Relaxed structures: amorphous Si0.7Ta0.3O1.84N0.2 on GaN

The learned potential PET-MAD made the insulator by melting and quenching. DFT then relaxed each cell, the stacks only partly.

A periodic stack with two interfaces, and hydrogen caps where the channel is cut (Ga120H18N129O75Si26Ta11), relaxed in r2SCAN:
379
Lattice="9.5674 5.5237 0 -9.5674 5.5237 0 0 0 46.2471" pbc="T T T"
Ga 1.662 2.799 0.002
Ga 3.203 5.492 0.009
Ga -4.697 8.132 0.051
Ga 1.597 8.231 0.08
Ga -0.009 0.033 0.197
Ga -1.592 2.792 0.272
N -1.67 4.659 0.537
N 6.37 7.327 0.507
N 4.809 4.523 0.609
N -4.783 4.615 0.588
N 3.246 7.352 0.616
N 0.032 1.92 0.702
N 1.575 4.618 0.654
N -6.362 7.343 0.676
N -0.003 7.311 0.677
N -1.58 10.122 0.664
N 1.593 10.109 0.662
N -3.049 7.433 0.806
Ga -4.782 4.607 2.555
Ga -1.605 4.645 2.57
Ga 1.587 4.61 2.583
Ga 4.786 4.584 2.569
Ga 6.356 7.349 2.577
Ga -6.373 7.362 2.604
Ga -0.015 7.357 2.589
Ga 3.198 7.362 2.573
Ga -1.603 10.107 2.598
Ga 1.604 10.119 2.608
Ga 0.019 1.854 2.652
Ga -3.167 7.377 2.66
N 0 0 3.237
N -4.784 2.762 3.237
N -1.595 2.762 3.237
N 1.595 2.762 3.237
N 4.784 2.762 3.237
N -6.378 5.524 3.237
N -3.189 5.524 3.237
N 0 5.524 3.237
N 3.189 5.524 3.237
N 6.378 5.524 3.237
N -1.595 8.286 3.237
N 1.595 8.286 3.237
Ga 0 0 5.194
Ga -4.784 2.762 5.194
Ga -1.595 2.762 5.194
Ga 1.595 2.762 5.194
Ga 4.784 2.762 5.194
Ga -6.378 5.524 5.194
Ga -3.189 5.524 5.194
Ga 0 5.524 5.194
Ga 3.189 5.524 5.194
Ga 6.378 5.524 5.194
Ga -1.595 8.286 5.194
Ga 1.595 8.286 5.194
N -3.189 1.841 5.835
N 0 1.841 5.835
N 3.189 1.841 5.835
N -7.973 4.603 5.835
N -4.784 4.603 5.835
N -1.595 4.603 5.835
N 1.595 4.603 5.835
N 4.784 4.603 5.835
N 7.973 4.603 5.835
N -3.189 7.365 5.835
N 0 7.365 5.835
N 3.189 7.365 5.835
Ga -3.189 1.841 7.792
Ga 0 1.841 7.792
Ga 3.189 1.841 7.792
Ga -7.973 4.603 7.792
Ga -4.784 4.603 7.792
Ga -1.595 4.603 7.792
Ga 1.595 4.603 7.792
Ga 4.784 4.603 7.792
Ga 7.973 4.603 7.792
Ga -3.189 7.365 7.792
Ga 0 7.365 7.792
Ga 3.189 7.365 7.792
N 0 0 8.432
N -4.784 2.762 8.432
N -1.595 2.762 8.432
N 1.595 2.762 8.432
N 4.784 2.762 8.432
N -6.378 5.524 8.432
N -3.189 5.524 8.432
N 0 5.524 8.432
N 3.189 5.524 8.432
N 6.378 5.524 8.432
N -1.595 8.286 8.432
N 1.595 8.286 8.432
Ga 0 0 10.389
Ga -4.784 2.762 10.389
Ga -1.595 2.762 10.389
Ga 1.595 2.762 10.389
Ga 4.784 2.762 10.389
Ga -6.378 5.524 10.389
Ga -3.189 5.524 10.389
Ga 0 5.524 10.389
Ga 3.189 5.524 10.389
Ga 6.378 5.524 10.389
Ga -1.595 8.286 10.389
Ga 1.595 8.286 10.389
N -3.189 1.841 11.029
N 0 1.841 11.029
N 3.189 1.841 11.029
N -7.973 4.603 11.029
N -4.784 4.603 11.029
N -1.595 4.603 11.029
N 1.595 4.603 11.029
N 4.784 4.603 11.029
N 7.973 4.603 11.029
N -3.189 7.365 11.029
N 0 7.365 11.029
N 3.189 7.365 11.029
H -3.189 1.841 12.049
H 0 1.841 12.049
H 3.189 1.841 12.049
H -7.973 4.603 12.049
H -1.595 4.603 12.049
H 4.784 4.603 12.049
H -3.189 7.365 12.049
H 0 7.365 12.049
H 3.189 7.365 12.049
H -3.189 1.841 16.009
H 0 1.841 16.009
H 3.189 1.841 16.009
H -7.973 4.603 16.009
H -1.595 4.603 16.009
H 4.784 4.603 16.009
H -3.189 7.365 16.009
H 0 7.365 16.009
H 3.189 7.365 16.009
N -3.189 1.841 17.029
N 0 1.841 17.029
N 3.189 1.841 17.029
N -7.973 4.603 17.029
N -4.784 4.603 17.029
N -1.595 4.603 17.029
N 1.595 4.603 17.029
N 4.784 4.603 17.029
N 7.973 4.603 17.029
N -3.189 7.365 17.029
N 0 7.365 17.029
N 3.189 7.365 17.029
Ga 0 0 17.669
Ga -4.784 2.762 17.669
Ga -1.595 2.762 17.669
Ga 1.595 2.762 17.669
Ga 4.784 2.762 17.669
Ga -6.378 5.524 17.669
Ga -3.189 5.524 17.669
Ga 0 5.524 17.669
Ga 3.189 5.524 17.669
Ga 6.378 5.524 17.669
Ga -1.595 8.286 17.669
Ga 1.595 8.286 17.669
N 0 0 19.626
N -4.784 2.762 19.626
N -1.595 2.762 19.626
N 1.595 2.762 19.626
N 4.784 2.762 19.626
N -6.378 5.524 19.626
N -3.189 5.524 19.626
N 0 5.524 19.626
N 3.189 5.524 19.626
N 6.378 5.524 19.626
N -1.595 8.286 19.626
N 1.595 8.286 19.626
Ga -3.189 1.841 20.266
Ga 0 1.841 20.266
Ga 3.189 1.841 20.266
Ga -7.973 4.603 20.266
Ga -4.784 4.603 20.266
Ga -1.595 4.603 20.266
Ga 1.595 4.603 20.266
Ga 4.784 4.603 20.266
Ga 7.973 4.603 20.266
Ga -3.189 7.365 20.266
Ga 0 7.365 20.266
Ga 3.189 7.365 20.266
N -3.189 1.841 22.223
N 0 1.841 22.223
N 3.189 1.841 22.223
N -7.973 4.603 22.223
N -4.784 4.603 22.223
N -1.595 4.603 22.223
N 1.595 4.603 22.223
N 4.784 4.603 22.223
N 7.973 4.603 22.223
N -3.189 7.365 22.223
N 0 7.365 22.223
N 3.189 7.365 22.223
Ga 0 0 22.863
Ga -4.784 2.762 22.863
Ga -1.595 2.762 22.863
Ga 1.595 2.762 22.863
Ga 4.784 2.762 22.863
Ga -6.378 5.524 22.863
Ga -3.189 5.524 22.863
Ga 0 5.524 22.863
Ga 3.189 5.524 22.863
Ga 6.378 5.524 22.863
Ga -1.595 8.286 22.863
Ga 1.595 8.286 22.863
N 0 0 24.82
N -4.784 2.762 24.82
N -1.595 2.762 24.82
N 1.595 2.762 24.82
N 4.784 2.762 24.82
N -6.378 5.524 24.82
N -3.189 5.524 24.82
N 0 5.524 24.82
N 3.189 5.524 24.82
N 6.378 5.524 24.82
N -1.595 8.286 24.82
N 1.595 8.286 24.82
Ga 0.015 1.841 25.431
Ga -1.593 4.622 25.441
Ga 6.374 7.363 25.409
Ga 3.181 1.836 25.507
Ga -4.802 4.613 25.464
Ga 1.606 4.614 25.527
Ga 4.777 4.604 25.463
Ga -3.194 7.363 25.452
Ga -0.004 7.361 25.487
Ga 3.185 7.359 25.464
Ga -1.596 10.123 25.457
Ga 1.588 10.109 25.482
N 0.023 1.856 27.344
N 6.376 7.364 27.335
N -4.87 4.636 27.406
N -1.612 4.64 27.374
N 4.789 4.604 27.406
N 7.94 4.588 27.417
N -3.225 7.339 27.372
N -0.047 7.34 27.442
N 3.196 7.363 27.386
N 1.522 10.045 27.425
N 3.152 1.829 27.497
N 1.64 4.648 27.525
Ga -1.595 2.792 27.836
Ga 6.373 5.54 27.945
Ga -4.794 2.799 27.96
Ga -3.239 5.508 27.995
Ga 9.536 5.53 28.026
Ga -4.791 8.28 28.04
Ga -1.643 8.253 28.047
Ga 1.57 2.78 28.111
Ga -6.494 5.486 28.141
Ga -0.015 5.527 28.138
Ga 1.581 8.182 28.091
Ga 3.263 5.586 28.194
O -4.547 2.68 29.744
O -1.49 2.728 29.683
O 4.98 2.884 29.843
O -3.46 5.299 29.79
O 1.664 7.333 29.764
O -1.9 8.136 29.848
N -0.201 0.285 29.88
O -0.226 5.168 29.939
O -7.061 5.336 29.882
O 4.039 5.726 29.891
O 1.303 2.894 29.971
O 6.634 6.103 30.078
Si -1.431 1.243 30.473
Si 5.101 6.773 30.455
Si -8.422 5.226 30.748
Si -3.251 8.251 30.681
Ta -0.066 3.618 30.946
O 0.616 9.243 31.123
Si 1.596 7.977 31.231
Si -3.363 5.359 31.339
O 3.011 8.651 31.645
O -0.995 1.953 31.845
O -3.457 6.966 31.766
O 6.506 3.826 31.907
O -1.93 4.901 32.032
O 5.122 7.171 32.048
O -8.119 5.85 32.224
O -4.341 4.419 32.297
Si -5.216 3.025 32.476
O 1.18 7.087 32.569
O 0.725 3.802 32.691
Ta -3.155 8.492 33.574
O 4.531 3.085 33.809
Si -8.026 5.45 33.775
O -1.255 8.195 33.903
Ta -2.101 4.908 33.975
O -1.526 3.169 34.123
O 3.926 8.446 34.058
O -6.471 5.75 34.227
O 1.139 9.451 34.199
O -3.374 6.579 34.307
Ta 0.46 7.618 34.258
Ta 0.431 2.917 34.357
O -0.584 5.798 34.37
O 0.61 1.047 34.532
O 2.192 3.341 34.926
O 6.634 4.349 34.871
O 5.934 6.873 35.001
Si 3.762 3.33 35.247
O -3.536 4.407 35.309
Ta -5.016 5.989 35.376
Ta -4.662 2.788 35.671
O 4.247 4.805 35.733
Si 5.751 5.416 35.721
O -0.088 3.671 36.035
O 0.991 7.071 35.999
N -5.317 7.553 36.226
O -5.656 4.541 36.659
N 4.146 7.302 37.059
N 6.343 5.662 37.338
O -2.016 8.627 37.414
Si 0.44 3.729 37.547
O -2.585 5.787 37.538
O -3.216 2.999 37.627
O 9.082 5.374 37.561
O 1.731 8.749 37.687
O 1.504 4.92 37.797
O 0.904 2.238 37.935
Si 7.631 4.69 37.91
Si -6.667 4.275 37.958
Ta 1.378 6.867 37.981
Si 5.512 7.041 38.026
O -7.413 5.662 38.243
Si -1.944 7.188 38.204
Si -2.437 4.306 38.304
Si 0.661 0.712 38.361
O -0.88 3.991 38.435
N -0.366 6.889 38.854
O -5.804 3.819 39.255
O 7.382 4.738 39.505
O 2.506 7.038 39.575
O 5.178 7.108 39.613
O -2.724 7.304 39.628
O 0.159 0.622 39.894
O -2.881 4.461 39.869
Si 3.796 7.918 40.058
O -1.328 2.569 40.848
Ta -1.301 6.869 40.854
Si -1.83 9.941 41.012
O -0.83 8.704 41.134
Si -0.396 1.336 41.216
Si -2.108 3.925 41.212
N -0.901 5.048 41.619
O 3.913 8.264 41.644
O 6.36 4.192 41.927
N 8.161 5.741 42.021
O 0.938 1.596 42.106
O -2.808 6.982 42.117
O -3.238 3.704 42.346
O 0.302 6.962 42.439
O 1.718 4.529 42.507
O 5.677 6.743 42.682
Si -4.477 2.721 42.781
Si 0.317 5.3 42.825
Si 6.668 5.545 42.892
O 0.804 9.621 42.904
O 4.237 3.242 43.136
Ta -8.331 5.819 43.482
Ta -3.438 8.089 43.458
Si 2.814 3.909 43.608
Si 0.17 8.225 43.569
N -1.433 8.277 44.219
O -4.881 3.033 44.292
O 1.951 2.752 44.431
O 6.448 4.927 44.373
O -0.157 5.115 44.351
O -6.781 5.557 44.421
O 3.189 5.203 44.492
O 1.34 7.838 44.594
O -0.124 0.502 44.662
N -4.051 6.927 44.798
Ga -4.804 2.796 46.105
Ga 0.011 5.521 46.143
Ga 6.392 5.42 46.197
Ga -6.387 5.528 46.226
Ga -3.29 5.717 46.18
Ga -1.518 8.279 46.152

A periodic stack with two interfaces, and hydrogen caps where the channel is cut (Ga120H18N129O75Si26Ta11), relaxed in r2SCAN:
379
Lattice="9.5674 5.5237 0 -9.5674 5.5237 0 0 0 47.8184" pbc="T T T"
Ga 4.725 2.748 0.083
Ga -6.413 5.519 0.071
Ga -0.016 5.501 0.242
Ga 4.77 8.264 0.277
N 1.589 4.552 0.546
N -3.171 1.831 0.582
N -4.78 4.589 0.648
N -1.62 4.596 0.634
N -3.212 7.339 0.612
N 0.014 7.37 0.569
N 1.554 10.102 0.632
N 0.002 1.83 0.696
N 3.143 1.828 0.719
N 4.737 4.592 0.694
N 7.923 4.606 0.66
N 3.188 7.313 0.676
Ga 0.008 1.839 2.593
Ga 3.178 1.847 2.617
Ga -4.782 4.618 2.614
Ga -1.612 4.593 2.601
Ga 1.613 4.579 2.572
Ga 4.78 4.605 2.598
Ga 7.965 4.612 2.582
Ga 3.177 7.348 2.62
Ga -3.194 7.363 2.57
Ga 0.002 7.384 2.586
Ga 6.399 7.35 2.584
Ga 1.582 10.129 2.576
N 0 0 3.237
N -4.784 2.762 3.237
N -1.595 2.762 3.237
N 1.595 2.762 3.237
N 4.784 2.762 3.237
N -6.378 5.524 3.237
N -3.189 5.524 3.237
N 0 5.524 3.237
N 3.189 5.524 3.237
N 6.378 5.524 3.237
N -1.595 8.286 3.237
N 1.595 8.286 3.237
Ga 0 0 5.194
Ga -4.784 2.762 5.194
Ga -1.595 2.762 5.194
Ga 1.595 2.762 5.194
Ga 4.784 2.762 5.194
Ga -6.378 5.524 5.194
Ga -3.189 5.524 5.194
Ga 0 5.524 5.194
Ga 3.189 5.524 5.194
Ga 6.378 5.524 5.194
Ga -1.595 8.286 5.194
Ga 1.595 8.286 5.194
N -3.189 1.841 5.835
N 0 1.841 5.835
N 3.189 1.841 5.835
N -7.973 4.603 5.835
N -4.784 4.603 5.835
N -1.595 4.603 5.835
N 1.595 4.603 5.835
N 4.784 4.603 5.835
N 7.973 4.603 5.835
N -3.189 7.365 5.835
N 0 7.365 5.835
N 3.189 7.365 5.835
Ga -3.189 1.841 7.792
Ga 0 1.841 7.792
Ga 3.189 1.841 7.792
Ga -7.973 4.603 7.792
Ga -4.784 4.603 7.792
Ga -1.595 4.603 7.792
Ga 1.595 4.603 7.792
Ga 4.784 4.603 7.792
Ga 7.973 4.603 7.792
Ga -3.189 7.365 7.792
Ga 0 7.365 7.792
Ga 3.189 7.365 7.792
N 0 0 8.432
N -4.784 2.762 8.432
N -1.595 2.762 8.432
N 1.595 2.762 8.432
N 4.784 2.762 8.432
N -6.378 5.524 8.432
N -3.189 5.524 8.432
N 0 5.524 8.432
N 3.189 5.524 8.432
N 6.378 5.524 8.432
N -1.595 8.286 8.432
N 1.595 8.286 8.432
Ga 0 0 10.389
Ga -4.784 2.762 10.389
Ga -1.595 2.762 10.389
Ga 1.595 2.762 10.389
Ga 4.784 2.762 10.389
Ga -6.378 5.524 10.389
Ga -3.189 5.524 10.389
Ga 0 5.524 10.389
Ga 3.189 5.524 10.389
Ga 6.378 5.524 10.389
Ga -1.595 8.286 10.389
Ga 1.595 8.286 10.389
N -3.189 1.841 11.029
N 0 1.841 11.029
N 3.189 1.841 11.029
N -7.973 4.603 11.029
N -4.784 4.603 11.029
N -1.595 4.603 11.029
N 1.595 4.603 11.029
N 4.784 4.603 11.029
N 7.973 4.603 11.029
N -3.189 7.365 11.029
N 0 7.365 11.029
N 3.189 7.365 11.029
H -3.189 1.841 12.049
H 0 1.841 12.049
H 3.189 1.841 12.049
H -7.973 4.603 12.049
H -1.595 4.603 12.049
H 4.784 4.603 12.049
H -3.189 7.365 12.049
H 0 7.365 12.049
H 3.189 7.365 12.049
H -3.189 1.841 16.009
H 0 1.841 16.009
H 3.189 1.841 16.009
H -7.973 4.603 16.009
H -1.595 4.603 16.009
H 4.784 4.603 16.009
H -3.189 7.365 16.009
H 0 7.365 16.009
H 3.189 7.365 16.009
N -3.189 1.841 17.029
N 0 1.841 17.029
N 3.189 1.841 17.029
N -7.973 4.603 17.029
N -4.784 4.603 17.029
N -1.595 4.603 17.029
N 1.595 4.603 17.029
N 4.784 4.603 17.029
N 7.973 4.603 17.029
N -3.189 7.365 17.029
N 0 7.365 17.029
N 3.189 7.365 17.029
Ga 0 0 17.669
Ga -4.784 2.762 17.669
Ga -1.595 2.762 17.669
Ga 1.595 2.762 17.669
Ga 4.784 2.762 17.669
Ga -6.378 5.524 17.669
Ga -3.189 5.524 17.669
Ga 0 5.524 17.669
Ga 3.189 5.524 17.669
Ga 6.378 5.524 17.669
Ga -1.595 8.286 17.669
Ga 1.595 8.286 17.669
N 0 0 19.626
N -4.784 2.762 19.626
N -1.595 2.762 19.626
N 1.595 2.762 19.626
N 4.784 2.762 19.626
N -6.378 5.524 19.626
N -3.189 5.524 19.626
N 0 5.524 19.626
N 3.189 5.524 19.626
N 6.378 5.524 19.626
N -1.595 8.286 19.626
N 1.595 8.286 19.626
Ga -3.189 1.841 20.266
Ga 0 1.841 20.266
Ga 3.189 1.841 20.266
Ga -7.973 4.603 20.266
Ga -4.784 4.603 20.266
Ga -1.595 4.603 20.266
Ga 1.595 4.603 20.266
Ga 4.784 4.603 20.266
Ga 7.973 4.603 20.266
Ga -3.189 7.365 20.266
Ga 0 7.365 20.266
Ga 3.189 7.365 20.266
N -3.189 1.841 22.223
N 0 1.841 22.223
N 3.189 1.841 22.223
N -7.973 4.603 22.223
N -4.784 4.603 22.223
N -1.595 4.603 22.223
N 1.595 4.603 22.223
N 4.784 4.603 22.223
N 7.973 4.603 22.223
N -3.189 7.365 22.223
N 0 7.365 22.223
N 3.189 7.365 22.223
Ga 0 0 22.863
Ga -4.784 2.762 22.863
Ga -1.595 2.762 22.863
Ga 1.595 2.762 22.863
Ga 4.784 2.762 22.863
Ga -6.378 5.524 22.863
Ga -3.189 5.524 22.863
Ga 0 5.524 22.863
Ga 3.189 5.524 22.863
Ga 6.378 5.524 22.863
Ga -1.595 8.286 22.863
Ga 1.595 8.286 22.863
N 0 0 24.82
N -4.784 2.762 24.82
N -1.595 2.762 24.82
N 1.595 2.762 24.82
N 4.784 2.762 24.82
N -6.378 5.524 24.82
N -3.189 5.524 24.82
N 0 5.524 24.82
N 3.189 5.524 24.82
N 6.378 5.524 24.82
N -1.595 8.286 24.82
N 1.595 8.286 24.82
Ga -3.17 1.855 25.434
Ga -7.97 4.611 25.377
Ga -6.385 7.341 25.418
Ga -3.185 7.357 25.448
Ga -1.58 10.116 25.439
Ga 0.002 1.868 25.487
Ga -4.774 4.619 25.458
Ga -1.593 4.629 25.548
Ga 1.595 4.612 25.501
Ga 4.754 4.579 25.489
Ga 0.004 7.367 25.547
Ga 3.185 7.369 25.477
N -8.017 4.669 27.237
N -6.408 7.22 27.298
N -3.157 7.379 27.335
N -3.105 1.816 27.406
N 0.01 1.941 27.448
N -4.726 4.593 27.39
N 1.634 4.625 27.441
N 7.982 4.619 27.429
N 3.204 7.409 27.412
N 4.748 4.523 27.541
N -1.579 4.694 27.523
N 0.021 7.425 27.617
Ga 6.356 5.491 27.794
Ga 0.024 0.074 27.943
Ga -4.691 2.765 27.945
Ga 1.695 2.758 28.022
Ga -6.37 5.378 28.025
Ga 1.649 8.464 28.049
Ga -4.871 8.068 28.061
Ga -1.674 8.313 28.089
Ga -1.564 2.846 28.173
Ga -3.239 5.601 28.205
Ga 3.17 5.562 28.198
Ga 0.087 5.527 28.268
O -4.603 6.634 29.363
O 2.714 2.812 29.557
N 2.456 9.495 29.625
O -9.322 5.625 29.726
O -4.416 2.877 29.764
O -2.522 8.468 29.826
O 3.348 6.115 29.932
O -1.566 3.083 29.968
O 0.683 5.469 30.011
O -2.569 5.55 30.255
Ta 3.519 7.932 30.513
Si -8.084 5.087 30.58
Ta -3.476 7.303 30.885
Si 2.792 2.475 31.145
Si -1.955 4.192 31.068
N -7.274 6.37 31.511
O -5.126 8.086 31.493
Si 0.883 4.96 31.557
O 1.888 3.668 31.807
O 1.014 9.859 31.944
O -0.646 4.536 31.968
O -3.117 3.815 32.138
N 3.57 8.133 32.283
O -2.439 7.312 32.477
O 1.402 6.137 32.572
Si -7.82 5.446 32.916
O -2.675 1.663 33.479
O -2.199 9.684 33.503
O -0.059 8.055 33.611
O 0.63 0.753 33.718
Si -3.116 3.267 33.673
Si -1.679 8.115 33.702
O -6.746 4.701 33.866
Si 3.439 8.669 33.851
Si 1.08 6.915 34
Si 6.86 5.641 34.099
O -4.58 3.306 34.421
O -2.211 4.4 34.472
O 5.299 5.363 34.464
O 0.209 5.797 34.84
N 2.459 7.631 34.868
Si -0.108 0.914 35.138
N -2.069 7.228 35.193
Si -1.332 5.514 35.31
O 7.962 5.829 35.273
O -0.203 2.501 35.399
Si 4.909 5.099 36.027
O -8.827 5.598 36.209
O 6.101 4.02 36.416
O 3.478 4.396 36.427
Si -2.331 8.343 36.519
O 4.762 6.609 36.615
O -1.049 4.645 36.72
Si -0.315 3.181 36.866
O -0.894 9.016 36.886
Ta 3.26 7.879 36.951
Si 0.386 9.951 37.277
O 1.244 3.24 37.352
O 1.734 9.077 37.362
Si 2.811 3.49 37.608
O -2.941 7.42 37.692
O -1.147 2.109 37.793
O 3.843 2.239 37.768
O -5.136 3.565 38.023
N 2.718 6.784 38.323
Si -4.297 7.591 38.553
O -0.064 10.807 38.611
Si -1.258 0.86 38.85
O 6.904 5.528 38.895
O 2.776 4.144 39.124
O -4.379 6.153 39.261
O 5.477 3.35 39.522
Ta -4.855 4.387 39.692
Ta 3.018 5.823 39.863
Si 6.109 4.73 40.091
O -1.198 1.544 40.292
O -6.425 5.156 40.416
O -3.232 4.296 40.704
N 4.834 5.716 40.714
O 4.213 8.272 40.793
O 1.739 6.454 41.083
O 7.143 4.3 41.282
O 1.481 1.721 41.389
O -0.414 8.003 41.491
O -0.031 10.721 41.684
Ta -7.659 5.343 41.811
Ta -0.29 2.057 41.888
N -0.738 3.837 41.897
Si -2.384 3.917 42.039
O 1.841 8.983 42.019
Si -1.017 9.444 41.963
Si 1.05 7.543 42.093
Ta 4.904 7.218 42.163
O -2.903 2.272 42.333
O -2.988 4.627 43.349
O 4.245 5.83 43.517
O -7.096 5.862 43.504
O 3.986 8.236 43.543
N 1.279 6.936 43.647
O -1.029 9.364 43.576
O -0.207 1.631 43.786
O 3.294 3.249 43.948
O 6.107 3.562 44.131
O -4.548 6.527 44.139
O -1.982 6.917 44.082
Si -3.115 5.811 44.42
Si -1.991 8.479 44.513
Ta 2.79 7.16 44.614
Ta 4.6 4.42 44.812
Ta -6.23 7.028 44.766
Si -0.089 1.714 45.382
O 1.456 2.243 45.87
O -3.031 5.31 45.947
O 3.072 5.563 45.877
O -0.258 0.246 46.039
O -1.147 2.78 46.012
O 5.733 5.403 46.048
O -1.606 8.575 46.049
O 4.29 2.888 46.142
O -6.216 5.757 46.144
O 2.281 8.277 46.054
Ga 1.581 2.657 47.728
Ga -3.208 5.516 47.721
Ga 3.203 5.496 47.734
Ga 6.326 5.472 47.748
Ga -1.55 2.75 47.771
Ga 9.512 5.514 47.808
Ga -1.636 8.309 47.804
Ga 1.645 8.299 47.75
